Relaxed structures from a DFT study of Ta(NMe2)5 adsorbed on Ir(111), with a quarter layer of O in fcc hollows (2×2)

They can include metastable forms and reference structures, such as a clean host or a free molecule. Learned potentials proposed many of the starting structures, and made any amorphous part.

A slab (C10H30Ir64N5O4Ta), relaxed in r2SCAN+rVV10 with the first 32 atoms held:
114
Lattice="10.8437 0 0 -5.4218 9.3909 0 0 0 32" pbc="T T F"
Ir 0 1.565 5
Ir 2.711 1.565 5
Ir 5.422 1.565 5
Ir 8.133 1.565 5
Ir -1.355 3.913 5
Ir 1.355 3.913 5
Ir 4.066 3.913 5
Ir 6.777 3.913 5
Ir -2.711 6.261 5
Ir 0 6.261 5
Ir 2.711 6.261 5
Ir 5.422 6.261 5
Ir -4.066 8.608 5
Ir -1.355 8.608 5
Ir 1.355 8.608 5
Ir 4.066 8.608 5
Ir 1.355 0.783 7.213
Ir 4.066 0.783 7.213
Ir 6.777 0.783 7.213
Ir 9.488 0.783 7.213
Ir 0 3.13 7.213
Ir 2.711 3.13 7.213
Ir 5.422 3.13 7.213
Ir 8.133 3.13 7.213
Ir -1.355 5.478 7.213
Ir 1.355 5.478 7.213
Ir 4.066 5.478 7.213
Ir 6.777 5.478 7.213
Ir -2.711 7.826 7.213
Ir 0 7.826 7.213
Ir 2.711 7.826 7.213
Ir 5.422 7.826 7.213
Ir -1.351 2.35 9.38
Ir 1.361 2.345 9.406
Ir 6.781 2.345 9.399
Ir 4.071 2.351 9.389
Ir -2.704 4.691 9.377
Ir 0.001 4.688 9.378
Ir 2.718 4.692 9.386
Ir 5.418 4.692 9.394
Ir -4.064 7.045 9.382
Ir -1.35 7.04 9.405
Ir 1.358 7.046 9.393
Ir 4.069 7.04 9.405
Ir -5.416 9.385 9.381
Ir -2.712 9.386 9.378
Ir 0.008 9.388 9.382
Ir 2.709 9.385 9.396
Ir 0.053 1.591 11.637
Ir 2.654 1.589 11.622
Ir 5.491 1.606 11.62
Ir 8.091 1.6 11.622
Ir 1.34 3.85 11.632
Ir -1.354 3.913 11.56
Ir 4.061 3.907 11.593
Ir 6.788 3.86 11.613
Ir -2.659 6.287 11.635
Ir -0.054 6.283 11.628
Ir 2.765 6.294 11.627
Ir 5.372 6.294 11.634
Ir -1.367 8.546 11.613
Ir 4.075 8.548 11.633
Ir -4.064 8.607 11.562
Ir 1.353 8.612 11.598
O 4.097 0.795 12.845
O 9.491 0.78 12.864
O 1.361 5.481 12.862
O 6.775 5.476 12.865
H 3.82 3.735 13.421
H 1.311 8.722 13.472
H -0.275 8.364 14.261
H 5.329 4.062 14.369
H -2.931 8.557 14.426
H 2.301 0.916 14.496
H 7.886 1.997 14.451
H 7.827 3.76 14.472
C 4.258 3.976 14.505
C 0.779 8.444 14.509
H 3.787 4.948 14.698
H 1.228 7.465 14.714
H 1.811 3.051 14.896
C 2.436 0.03 15.108
C 7.838 2.863 15.106
H 3.156 9.382 15.164
N 3.872 2.964 15.393
N 6.479 0.035 15.463
H 8.761 2.903 15.704
H -3.882 9.278 15.732
C 2.47 3.103 15.774
N 3.627 0.122 15.93
N 6.663 2.816 15.957
H 6.514 4.929 16.005
H -1.526 7.413 15.966
C 2.419 9.299 15.973
Ta 5.134 1.481 16.105
H 2.307 4.079 16.248
H 2.549 8.317 16.446
H 2.177 2.32 16.471
H 8.053 0.681 16.709
C 6.564 4.072 16.691
C -1.634 8.259 16.659
H 5.679 4.091 17.329
H 7.452 4.22 17.322
H -2.518 8.057 17.28
H -0.756 8.283 17.306
N 5.096 1.5 18.084
H 3.054 1.027 18.257
H 7.127 1.978 18.356
C 3.909 1.254 18.888
C 6.239 1.761 18.944
H 3.67 2.135 19.499
H 4.07 0.412 19.575
H 6.444 0.891 19.582
H 6.043 2.614 19.607

A slab (C10H30Ir64N5O4Ta), relaxed in r2SCAN+rVV10 with the first 32 atoms held:
114
Lattice="10.8437 0 0 -5.4218 9.3909 0 0 0 32" pbc="T T F"
Ir 0 1.565 5
Ir 2.711 1.565 5
Ir 5.422 1.565 5
Ir 8.133 1.565 5
Ir -1.355 3.913 5
Ir 1.355 3.913 5
Ir 4.066 3.913 5
Ir 6.777 3.913 5
Ir -2.711 6.261 5
Ir 0 6.261 5
Ir 2.711 6.261 5
Ir 5.422 6.261 5
Ir -4.066 8.608 5
Ir -1.355 8.608 5
Ir 1.355 8.608 5
Ir 4.066 8.608 5
Ir 1.355 0.783 7.213
Ir 4.066 0.783 7.213
Ir 6.777 0.783 7.213
Ir 9.488 0.783 7.213
Ir 0 3.13 7.213
Ir 2.711 3.13 7.213
Ir 5.422 3.13 7.213
Ir 8.133 3.13 7.213
Ir -1.355 5.478 7.213
Ir 1.355 5.478 7.213
Ir 4.066 5.478 7.213
Ir 6.777 5.478 7.213
Ir -2.711 7.826 7.213
Ir 0 7.826 7.213
Ir 2.711 7.826 7.213
Ir 5.422 7.826 7.213
Ir 5.429 -0.001 9.383
Ir 1.36 2.345 9.421
Ir 4.076 2.344 9.39
Ir 6.784 2.343 9.41
Ir 9.488 2.342 9.389
Ir -2.701 4.687 9.392
Ir -0.003 4.696 9.394
Ir 2.72 4.702 9.388
Ir 5.42 4.688 9.399
Ir -4.061 7.038 9.38
Ir -1.333 7.028 9.448
Ir 4.057 7.032 9.45
Ir 1.361 7.058 9.394
Ir -2.703 9.373 9.371
Ir 2.714 9.389 9.388
Ir 5.423 9.378 9.373
Ir 1.355 3.856 11.533
Ir 0.049 1.545 11.62
Ir 2.677 1.552 11.607
Ir 5.465 1.599 11.628
Ir 8.093 1.602 11.632
Ir -1.321 3.909 11.593
Ir 4.048 3.92 11.59
Ir 6.785 3.865 11.638
Ir -2.674 6.278 11.628
Ir 0.008 6.274 11.602
Ir 2.708 6.283 11.608
Ir 5.405 6.276 11.626
Ir -4.062 8.597 11.562
Ir -1.371 8.579 11.605
Ir 1.363 8.619 11.591
Ir 4.09 8.577 11.627
O 4.075 0.799 12.889
O 9.483 0.806 12.903
O 6.787 5.464 12.906
H 1.417 8.714 13.166
O 1.358 5.805 13.269
H -1.025 3.666 13.399
H 4.068 3.932 13.474
H 2.521 3.085 13.931
H -0.189 8.098 14.081
H 4.173 6.514 14.218
C 3.414 3.511 14.376
H -1.834 7.549 14.415
H 0.608 1.896 14.534
H 4.442 8.336 14.51
C -1.104 3.929 14.565
H -1.559 4.913 14.578
C 3.805 7.456 14.605
H 4.067 2.71 14.745
H -1.794 3.142 14.892
C -0.868 7.804 14.879
H 8.216 0.227 15.13
N 0.164 3.871 15.158
N 2.663 7.51 15.175
N 3.15 4.538 15.292
Ta 1.328 5.59 15.281
C 0.552 2.499 15.453
H 5.187 5.059 15.47
H -1.046 8.679 15.524
N -0.341 6.688 15.633
H 1.204 8.972 15.586
C 2.277 8.831 15.684
H 1.523 2.466 15.942
H -0.188 2.026 16.111
C 4.323 4.817 16.106
H -2.252 6.129 16.3
H 4.605 3.942 16.706
C -1.263 6.374 16.713
H 2.536 8.898 16.742
H 4.136 5.656 16.774
H -0.912 5.524 17.295
N 1.603 5.623 17.314
H -1.404 7.235 17.381
H 2.287 3.639 17.49
H 0.934 7.584 17.654
C 2.037 4.494 18.113
C 1.405 6.761 18.185
H 2.363 7.117 18.599
H 2.917 4.74 18.727
H 1.239 4.189 18.806
H 0.77 6.498 19.044

A slab (C10H30Ir64N5O4Ta), relaxed in r2SCAN+rVV10 with the first 32 atoms held:
114
Lattice="10.8437 0 0 -5.4218 9.3909 0 0 0 32" pbc="T T F"
Ir 0 1.565 5
Ir 2.711 1.565 5
Ir 5.422 1.565 5
Ir 8.133 1.565 5
Ir -1.355 3.913 5
Ir 1.355 3.913 5
Ir 4.066 3.913 5
Ir 6.777 3.913 5
Ir -2.711 6.261 5
Ir 0 6.261 5
Ir 2.711 6.261 5
Ir 5.422 6.261 5
Ir -4.066 8.608 5
Ir -1.355 8.608 5
Ir 1.355 8.608 5
Ir 4.066 8.608 5
Ir 1.355 0.783 7.213
Ir 4.066 0.783 7.213
Ir 6.777 0.783 7.213
Ir 9.488 0.783 7.213
Ir 0 3.13 7.213
Ir 2.711 3.13 7.213
Ir 5.422 3.13 7.213
Ir 8.133 3.13 7.213
Ir -1.355 5.478 7.213
Ir 1.355 5.478 7.213
Ir 4.066 5.478 7.213
Ir 6.777 5.478 7.213
Ir -2.711 7.826 7.213
Ir 0 7.826 7.213
Ir 2.711 7.826 7.213
Ir 5.422 7.826 7.213
Ir 5.426 0 9.383
Ir -1.355 2.345 9.382
Ir 4.075 2.349 9.396
Ir 6.781 2.344 9.406
Ir 1.363 2.363 9.44
Ir -2.706 4.693 9.377
Ir 0.001 4.694 9.388
Ir 2.719 4.696 9.386
Ir 5.423 4.693 9.393
Ir -4.063 7.043 9.381
Ir -1.334 7.034 9.447
Ir 4.053 7.031 9.438
Ir 1.359 7.053 9.399
Ir -5.42 9.387 9.371
Ir -2.707 9.383 9.381
Ir 2.709 9.387 9.39
Ir 0.038 1.566 11.604
Ir 2.67 1.573 11.631
Ir 5.464 1.602 11.631
Ir 8.085 1.604 11.632
Ir -1.345 3.918 11.558
Ir 1.347 3.887 11.604
Ir 4.059 3.923 11.583
Ir 6.793 3.865 11.631
Ir -2.68 6.278 11.624
Ir -0.008 6.257 11.604
Ir 2.723 6.273 11.606
Ir 5.398 6.299 11.632
Ir -4.067 8.608 11.562
Ir -1.374 8.579 11.612
Ir 1.347 8.613 11.608
Ir 4.082 8.574 11.602
O 4.072 0.8 12.893
O 9.467 0.781 12.874
O 6.777 5.464 12.892
O 1.38 5.483 13.168
H 1.236 8.765 13.183
H 4.197 4.128 13.362
H 3.163 7.55 13.906
H -0.642 3.331 14.062
H -1.866 7.01 14.147
H 0.346 1.863 14.155
H 3.121 3.052 14.367
H -0.302 7.788 14.387
C 3.877 3.823 14.482
H 4.946 6.33 14.534
C -0.113 2.663 14.748
C 2.698 8.125 14.701
H 4.84 3.415 14.816
H 2.982 9.175 14.791
C -1.07 7.197 14.883
H -2.362 4.905 15.094
N 3.454 4.964 15.161
H -0.855 2.193 15.412
Ta 1.359 5.292 15.365
C 4.576 5.844 15.449
N -0.552 5.943 15.394
N 0.888 3.368 15.51
N 1.896 7.551 15.505
H -1.522 7.798 15.688
C -1.677 5.17 15.912
H 5.42 5.274 15.859
H 1.863 1.562 15.951
H 4.296 6.614 16.166
H 6.895 0.03 16.394
H -1.342 4.261 16.408
C 1.495 2.459 16.467
H -2.253 5.767 16.634
C 1.383 8.353 16.611
H 0.342 8.106 16.804
H 2.33 2.925 16.983
H 0.758 2.13 17.213
N 1.66 5.403 17.37
H 3.668 4.777 17.483
H 1.953 8.114 17.511
H -0.317 5.979 17.835
C 2.882 5.174 18.117
C 0.602 5.681 18.329
H 3.246 6.101 18.59
H 2.702 4.459 18.933
H 0.396 4.795 18.948
H 0.896 6.486 19.019

A slab (C10H30Ir64N5O4Ta), relaxed in r2SCAN+rVV10 with the first 32 atoms held:
114
Lattice="10.8437 0 0 -5.4218 9.3909 0 0 0 32" pbc="T T F"
Ir 0 1.565 5
Ir 2.711 1.565 5
Ir 5.422 1.565 5
Ir 8.133 1.565 5
Ir -1.355 3.913 5
Ir 1.355 3.913 5
Ir 4.066 3.913 5
Ir 6.777 3.913 5
Ir -2.711 6.261 5
Ir 0 6.261 5
Ir 2.711 6.261 5
Ir 5.422 6.261 5
Ir -4.066 8.608 5
Ir -1.355 8.608 5
Ir 1.355 8.608 5
Ir 4.066 8.608 5
Ir 1.355 0.783 7.213
Ir 4.066 0.783 7.213
Ir 6.777 0.783 7.213
Ir 9.488 0.783 7.213
Ir 0 3.13 7.213
Ir 2.711 3.13 7.213
Ir 5.422 3.13 7.213
Ir 8.133 3.13 7.213
Ir -1.355 5.478 7.213
Ir 1.355 5.478 7.213
Ir 4.066 5.478 7.213
Ir 6.777 5.478 7.213
Ir -2.711 7.826 7.213
Ir 0 7.826 7.213
Ir 2.711 7.826 7.213
Ir 5.422 7.826 7.213
Ir 5.432 0.017 9.423
Ir 4.086 2.348 9.427
Ir 9.48 2.346 9.378
Ir 1.351 2.355 9.409
Ir 0.004 4.694 9.379
Ir 2.717 4.697 9.388
Ir 5.419 4.689 9.39
Ir 8.132 4.686 9.377
Ir -4.065 7.039 9.384
Ir -1.347 7.026 9.407
Ir 1.364 7.044 9.393
Ir 4.07 7.04 9.409
Ir -5.419 9.387 9.381
Ir -2.697 9.389 9.388
Ir 2.704 9.388 9.392
Ir 6.769 2.341 9.45
Ir 2.686 1.563 11.544
Ir -1.365 8.578 11.546
Ir 0.032 1.589 11.618
Ir 8.138 1.589 11.607
Ir -1.353 3.914 11.563
Ir 1.335 3.871 11.624
Ir 4.064 3.909 11.598
Ir 6.8 3.904 11.6
Ir -2.67 6.27 11.636
Ir -0.035 6.269 11.625
Ir 2.758 6.292 11.627
Ir 5.392 6.293 11.632
Ir -4.03 8.621 11.557
Ir 1.353 8.615 11.596
Ir 4.089 8.56 11.632
Ir 5.41 1.561 11.694
O 9.518 0.758 12.898
O 1.372 5.483 12.897
O 6.775 5.495 12.911
H 4.012 3.976 13.188
H 1.489 8.657 13.16
O 5.231 1.526 13.703
H 2.519 1.504 13.884
H -3.491 9.221 14.032
H 7.643 1.968 14.098
C 2.185 0.744 14.608
H 7.962 3.635 14.594
H 5.581 4.32 14.633
H 0.497 6.874 14.705
H -1.058 7.919 14.67
H 4.038 5.36 14.788
H 1.956 3.562 14.925
C 4.54 4.4 14.924
C -0.008 7.817 14.92
H 1.238 1.109 15.039
C 7.831 2.605 14.962
H 2.593 9.31 14.994
H 8.788 2.295 15.409
N 0.613 8.806 15.435
N 3.96 3.423 15.528
H 2.359 7.616 15.465
N 3.201 0.489 15.591
Ta 5.035 1.447 15.566
C 2.046 8.644 15.666
C 2.546 3.639 15.844
N 6.743 2.511 15.916
H -2.931 7.928 15.908
H 2.397 4.635 16.265
H 2.2 2.888 16.547
C -2.67 8.83 16.484
H 7.052 4.467 16.601
H 2.288 8.919 16.691
C 6.978 3.442 16.999
H -3.576 9.114 17.039
H -1.89 8.57 17.198
H 7.927 3.239 17.516
N 4.963 1.264 17.648
H 6.165 3.413 17.721
H 7.026 0.975 17.938
H 2.903 1.604 17.908
C 6.091 0.934 18.494
C 3.804 1.447 18.495
H 0.563 9.313 18.921
H 3.628 0.58 19.152
H 3.938 2.318 19.157
H 6.18 1.625 19.346

A slab (C10H30Ir64N5O4Ta), relaxed in r2SCAN+rVV10 with the first 32 atoms held:
114
Lattice="10.8437 0 0 -5.4218 9.3909 0 0 0 32" pbc="T T F"
Ir 0 1.565 5
Ir 2.711 1.565 5
Ir 5.422 1.565 5
Ir 8.133 1.565 5
Ir -1.355 3.913 5
Ir 1.355 3.913 5
Ir 4.066 3.913 5
Ir 6.777 3.913 5
Ir -2.711 6.261 5
Ir 0 6.261 5
Ir 2.711 6.261 5
Ir 5.422 6.261 5
Ir -4.066 8.608 5
Ir -1.355 8.608 5
Ir 1.355 8.608 5
Ir 4.066 8.608 5
Ir 1.355 0.783 7.213
Ir 4.066 0.783 7.213
Ir 6.777 0.783 7.213
Ir 9.488 0.783 7.213
Ir 0 3.13 7.213
Ir 2.711 3.13 7.213
Ir 5.422 3.13 7.213
Ir 8.133 3.13 7.213
Ir -1.355 5.478 7.213
Ir 1.355 5.478 7.213
Ir 4.066 5.478 7.213
Ir 6.777 5.478 7.213
Ir -2.711 7.826 7.213
Ir 0 7.826 7.213
Ir 2.711 7.826 7.213
Ir 5.422 7.826 7.213
Ir -2.709 4.694 9.32
Ir 8.149 -0.001 9.377
Ir -1.348 2.341 9.376
Ir 1.361 2.328 9.407
Ir 4.07 2.345 9.373
Ir 6.789 2.348 9.422
Ir -0.002 4.697 9.391
Ir 2.714 4.702 9.389
Ir 5.422 4.693 9.387
Ir 4.069 7.038 9.436
Ir 6.778 7.039 9.401
Ir 1.363 7.051 9.371
Ir -5.409 9.376 9.371
Ir -2.708 9.373 9.374
Ir 0.002 9.388 9.375
Ir -1.342 7.024 9.51
H -2.679 4.753 11.124
Ir 1.403 3.845 11.539
Ir 1.376 8.622 11.53
Ir 0.026 1.57 11.605
Ir 2.692 1.573 11.62
Ir 5.461 1.586 11.632
Ir 8.11 1.621 11.645
Ir 4.027 3.928 11.559
Ir 2.714 6.285 11.589
Ir 5.371 6.277 11.624
Ir -4.061 8.618 11.614
Ir 4.095 8.589 11.61
Ir -1.308 8.68 11.598
Ir 6.674 3.82 11.708
Ir -1.246 3.9 11.725
Ir 0.081 6.3 11.772
Ir -2.641 6.35 11.944
O 4.093 0.843 12.944
O 9.472 0.782 12.907
H -3.131 7.802 12.882
O 6.617 5.425 12.967
C -1.167 5.434 13.103
O 1.522 6.281 13.344
H 3.46 7.408 14.032
H -0.115 7.857 13.998
H 0.912 1.996 14.224
H 3.11 2.582 14.443
N -0.977 5.325 14.406
H 1.89 8.909 14.435
H 5.972 0.633 14.758
H 4.74 6.487 14.819
H -0.4 2.954 14.909
H 8.387 3.876 14.875
H -2.996 5.545 15.003
C 3.856 7.116 15.002
N 0.089 7.96 14.999
C 0.634 2.653 15.059
N 1.53 3.796 15.13
H -1.663 9.148 15.069
C 1.031 9.095 15.081
C 2.903 3.307 15.241
H 3.621 4.12 15.157
C -2.145 4.881 15.18
Ta 1.064 5.736 15.206
H 4.196 8.023 15.521
H -1.867 7.463 15.607
C -1.201 8.323 15.619
N 2.863 6.41 15.792
H 0.704 2.05 15.978
H 1.385 9.208 16.108
H 3.054 2.791 16.202
H -1.892 4.881 16.237
H -1.039 8.635 16.648
H 4.383 5.637 17.018
N 0.411 5.721 17.125
C 3.423 6.164 17.114
H -0.008 3.656 17.242
H 0.791 7.751 17.523
H 3.626 7.107 17.639
H 2.758 5.553 17.719
C 0.06 4.533 17.881
C 0.382 6.867 18.01
H -0.906 4.661 18.391
H -0.636 7.093 18.357
H 0.807 4.331 18.664
H 0.988 6.672 18.906

A slab (C10H30Ir64N5O4Ta), relaxed in r2SCAN+rVV10 with the first 32 atoms held:
114
Lattice="10.8437 0 0 -5.4218 9.3909 0 0 0 32" pbc="T T F"
Ir 0 1.565 5
Ir 2.711 1.565 5
Ir 5.422 1.565 5
Ir 8.133 1.565 5
Ir -1.355 3.913 5
Ir 1.355 3.913 5
Ir 4.066 3.913 5
Ir 6.777 3.913 5
Ir -2.711 6.261 5
Ir 0 6.261 5
Ir 2.711 6.261 5
Ir 5.422 6.261 5
Ir -4.066 8.608 5
Ir -1.355 8.608 5
Ir 1.355 8.608 5
Ir 4.066 8.608 5
Ir 1.355 0.783 7.213
Ir 4.066 0.783 7.213
Ir 6.777 0.783 7.213
Ir 9.488 0.783 7.213
Ir 0 3.13 7.213
Ir 2.711 3.13 7.213
Ir 5.422 3.13 7.213
Ir 8.133 3.13 7.213
Ir -1.355 5.478 7.213
Ir 1.355 5.478 7.213
Ir 4.066 5.478 7.213
Ir 6.777 5.478 7.213
Ir -2.711 7.826 7.213
Ir 0 7.826 7.213
Ir 2.711 7.826 7.213
Ir 5.422 7.826 7.213
Ir 0.005 0.001 9.373
Ir 1.358 2.331 9.418
Ir 6.784 2.345 9.413
Ir -1.352 2.351 9.381
Ir 4.072 2.354 9.377
Ir -2.701 4.692 9.374
Ir 0 4.699 9.414
Ir 2.71 4.695 9.378
Ir 5.425 4.69 9.384
Ir -4.06 7.039 9.379
Ir -1.345 7.036 9.445
Ir 1.349 7.035 9.416
Ir 4.086 7.046 9.419
Ir -2.706 9.384 9.374
Ir 0.004 9.385 9.377
Ir 2.714 9.388 9.379
Ir 2.712 1.561 11.603
Ir 5.456 1.594 11.623
Ir 8.083 1.581 11.634
Ir -1.368 3.932 11.582
Ir 1.388 3.902 11.572
Ir 4.036 3.91 11.581
Ir 6.78 3.867 11.621
Ir -2.698 6.279 11.598
Ir 2.711 6.292 11.565
Ir -4.06 8.608 11.564
Ir -1.373 8.593 11.604
Ir 1.358 8.595 11.556
Ir 4.078 8.597 11.612
Ir 0.046 1.528 11.651
Ir 0.012 6.264 11.665
Ir 5.429 6.311 11.653
H -0.001 3.156 12.568
H 4.045 5.452 12.599
O 4.091 0.791 12.915
O 9.447 0.771 12.924
O 6.808 5.454 12.92
O 0.059 6.274 13.672
H 0.807 8.5 13.736
H -2.137 4.828 14.025
H 1.419 3.271 14.262
H 3.273 3.407 14.327
H 8.429 3.022 14.43
C -1.803 3.922 14.518
C 2.295 3.852 14.524
H 2.304 9.152 14.478
H -3.072 7.501 14.593
H -1.537 8.366 14.714
C 1.258 8.877 14.669
H 3.43 6.617 14.78
H 6.132 0.406 14.924
N 2.167 4.987 15.093
H 4.28 5.111 15.212
N -0.767 3.966 15.27
C -2.28 7.815 15.292
C 3.39 5.719 15.403
Ta 0.191 6.122 15.524
H -1.001 1.896 15.638
N 1.152 7.877 15.712
H 0.598 2.558 16.049
C -0.471 2.764 16.041
N -1.69 6.675 15.969
H -2.73 8.51 16.017
H 7.384 5.532 16.058
H 3.366 6.035 16.447
H 2.871 8.649 16.648
C -2.679 5.944 16.721
C 1.835 8.372 16.894
H -0.771 2.932 17.079
H 2.021 3.948 17.245
H -2.225 5.117 17.266
H 1.346 9.276 17.284
H -3.185 6.597 17.447
N 0.618 5.51 17.464
H 1.856 7.62 17.678
C 1.514 4.519 18.019
H -0.674 6.999 18.226
C -0.037 6.189 18.576
H 0.977 3.808 18.666
H 2.284 4.989 18.653
H -0.652 5.49 19.164
H 0.703 6.612 19.271

A slab (C10H30Ir64N5O4Ta), relaxed in rev-vdW-DF2 with the first 32 atoms held:
114
Lattice="10.9141 0 0 -5.4571 9.4519 0 0 0 32.208" pbc="T T F"
Ir 0 1.575 5.032
Ir 2.729 1.575 5.032
Ir 5.457 1.575 5.032
Ir 8.186 1.575 5.032
Ir -1.364 3.938 5.032
Ir 1.364 3.938 5.032
Ir 4.092 3.938 5.032
Ir 6.821 3.938 5.032
Ir -2.729 6.302 5.032
Ir 0 6.302 5.032
Ir 2.729 6.302 5.032
Ir 5.457 6.302 5.032
Ir -4.092 8.664 5.032
Ir -1.364 8.664 5.032
Ir 1.364 8.664 5.032
Ir 4.092 8.664 5.032
Ir 1.364 0.788 7.26
Ir 4.092 0.788 7.26
Ir 6.821 0.788 7.26
Ir 9.55 0.788 7.26
Ir 0 3.15 7.26
Ir 2.729 3.15 7.26
Ir 5.457 3.15 7.26
Ir 8.186 3.15 7.26
Ir -1.364 5.514 7.26
Ir 1.364 5.514 7.26
Ir 4.092 5.514 7.26
Ir 6.821 5.514 7.26
Ir -2.729 7.877 7.26
Ir 0 7.877 7.26
Ir 2.729 7.877 7.26
Ir 5.457 7.877 7.26
Ir -1.36 2.364 9.443
Ir 4.097 2.366 9.45
Ir -2.723 4.723 9.439
Ir 0.001 4.72 9.441
Ir 2.735 4.723 9.448
Ir -4.091 7.09 9.444
Ir -5.453 9.447 9.443
Ir -2.73 9.448 9.44
Ir 0.007 9.45 9.443
Ir 1.369 2.361 9.473
Ir 6.825 2.361 9.466
Ir 5.453 4.723 9.454
Ir -1.36 7.086 9.472
Ir 1.367 7.092 9.454
Ir 4.095 7.086 9.472
Ir 2.727 9.446 9.456
Ir -1.363 3.939 11.635
Ir -4.09 8.663 11.636
Ir 0.048 1.599 11.71
Ir 2.676 1.597 11.696
Ir 5.52 1.612 11.693
Ir 8.147 1.607 11.695
Ir 1.35 3.882 11.706
Ir 4.088 3.932 11.667
Ir 6.832 3.889 11.686
Ir -2.681 6.326 11.707
Ir -0.05 6.322 11.702
Ir 2.777 6.332 11.701
Ir 5.412 6.332 11.707
Ir -1.376 8.608 11.686
Ir 4.1 8.608 11.706
Ir 1.363 8.668 11.67
O 4.122 0.801 12.937
O 9.552 0.784 12.957
O 1.37 5.518 12.956
O 6.82 5.511 12.956
H 3.927 3.758 13.556
H 1.282 8.779 13.607
H -0.3 8.453 14.42
H 5.419 4.092 14.526
H 7.936 2.011 14.582
H 7.907 3.788 14.621
H -2.945 8.665 14.611
H 2.372 0.981 14.656
C 4.338 4.008 14.654
C 0.767 8.517 14.652
H 3.868 4.992 14.837
H 1.198 7.521 14.866
H 1.867 3.121 15.091
C 2.478 0.094 15.286
C 7.915 2.878 15.252
H 3.178 9.427 15.293
N 6.529 0.045 15.617
N 3.945 3.008 15.563
H 8.859 2.9 15.835
H -3.89 9.435 15.91
C 2.547 3.173 15.963
N 3.67 0.164 16.118
N 6.754 2.842 16.129
C 2.44 9.344 16.113
H 6.624 4.967 16.194
H -1.553 7.501 16.159
Ta 5.207 1.51 16.283
H 2.404 4.165 16.432
H 2.562 8.345 16.573
H 2.249 2.399 16.681
H 8.131 0.655 16.865
C 6.681 4.097 16.876
C -1.652 8.358 16.853
H 5.804 4.119 17.538
H 7.591 4.233 17.494
H -2.551 8.171 17.472
H -0.772 8.369 17.511
N 5.187 1.531 18.274
H 3.116 1.147 18.462
H 7.251 1.915 18.52
C 3.992 1.346 19.09
C 6.354 1.736 19.123
H 3.792 2.25 19.697
H 4.12 0.499 19.792
H 6.53 0.849 19.761
H 6.207 2.603 19.796

A slab (C10H30Ir64N5O4Ta), relaxed in vdW-DF2 with the first 32 atoms held:
114
Lattice="11.2731 0 0 -5.6365 9.7628 0 0 0 33.2672" pbc="T T F"
Ir 0 1.627 5.198
Ir 2.818 1.627 5.198
Ir 5.637 1.627 5.198
Ir 8.455 1.627 5.198
Ir -1.409 4.068 5.198
Ir 1.409 4.068 5.198
Ir 4.227 4.068 5.198
Ir 7.045 4.068 5.198
Ir -2.818 6.509 5.198
Ir 0 6.509 5.198
Ir 2.818 6.509 5.198
Ir 5.637 6.509 5.198
Ir -4.227 8.949 5.198
Ir -1.409 8.949 5.198
Ir 1.409 8.949 5.198
Ir 4.227 8.949 5.198
Ir 1.409 0.814 7.499
Ir 4.227 0.814 7.499
Ir 7.045 0.814 7.499
Ir 9.864 0.814 7.499
Ir 0 3.254 7.499
Ir 2.818 3.254 7.499
Ir 5.637 3.254 7.499
Ir 8.455 3.254 7.499
Ir -1.409 5.695 7.499
Ir 1.409 5.695 7.499
Ir 4.227 5.695 7.499
Ir 7.045 5.695 7.499
Ir -2.818 8.136 7.499
Ir 0 8.136 7.499
Ir 2.818 8.136 7.499
Ir 5.637 8.136 7.499
Ir -1.406 2.441 9.743
Ir -2.81 4.877 9.737
Ir 0.002 4.877 9.742
Ir 2.827 4.877 9.747
Ir -4.226 7.323 9.745
Ir -5.63 9.758 9.742
Ir -2.819 9.76 9.743
Ir 0.008 9.759 9.742
Ir 1.409 2.441 9.772
Ir 4.229 2.443 9.752
Ir 7.046 2.44 9.764
Ir 5.634 4.88 9.752
Ir -1.408 7.32 9.77
Ir 1.411 7.324 9.752
Ir 4.227 7.321 9.773
Ir 2.818 9.759 9.752
Ir -1.405 4.068 12.006
Ir 4.225 4.062 12.03
Ir -4.223 8.948 12.008
Ir 1.411 8.952 12.024
Ir 0.083 1.675 12.121
Ir 2.709 1.684 12.104
Ir 5.746 1.691 12.097
Ir 8.371 1.687 12.102
Ir 1.397 3.961 12.117
Ir 7.059 3.973 12.091
Ir -2.732 6.556 12.117
Ir -0.101 6.56 12.112
Ir 2.912 6.567 12.112
Ir 5.544 6.569 12.114
Ir -1.419 8.836 12.095
Ir 4.233 8.849 12.116
O 4.245 0.823 13.229
O 9.857 0.814 13.281
O 1.41 5.701 13.263
O 7.041 5.69 13.274
H 4.164 3.936 14.234
H 1.284 9.072 14.325
H 5.694 4.193 15.102
H -0.318 8.914 15.073
H 8.186 2.095 15.188
H 8.196 3.863 15.203
H 2.693 1.189 15.265
C 4.62 4.165 15.255
C 0.743 8.893 15.302
H -2.918 9.188 15.276
H 4.249 5.171 15.494
H 1.043 7.88 15.605
C 8.218 2.965 15.838
H 2.139 3.36 15.81
C 2.701 0.32 15.916
H 3.2 9.746 15.887
N 4.231 3.185 16.241
N 6.738 0.13 16.289
H 9.183 2.971 16.37
H 1.759 0.29 16.486
C 2.83 3.41 16.663
C 2.499 9.687 16.731
N 3.864 0.343 16.821
N 7.089 2.963 16.785
H 7.001 5.101 16.846
H -1.651 7.972 16.9
Ta 5.478 1.655 16.992
H 2.732 4.411 17.105
H 2.603 8.689 17.178
H 2.52 2.673 17.4
H 8.426 0.668 17.471
C 7.087 4.244 17.529
C -1.734 8.834 17.578
H 8.028 4.364 18.085
H 6.259 4.286 18.237
H -2.659 8.704 18.158
H -0.889 8.809 18.265
N 5.481 1.684 19.017
H 3.381 1.477 19.247
H 7.58 1.896 19.247
C 4.273 1.585 19.86
C 6.688 1.79 19.86
H 4.338 0.72 20.535
H 6.799 0.895 20.487
H 4.163 2.484 20.481
H 6.621 2.659 20.529
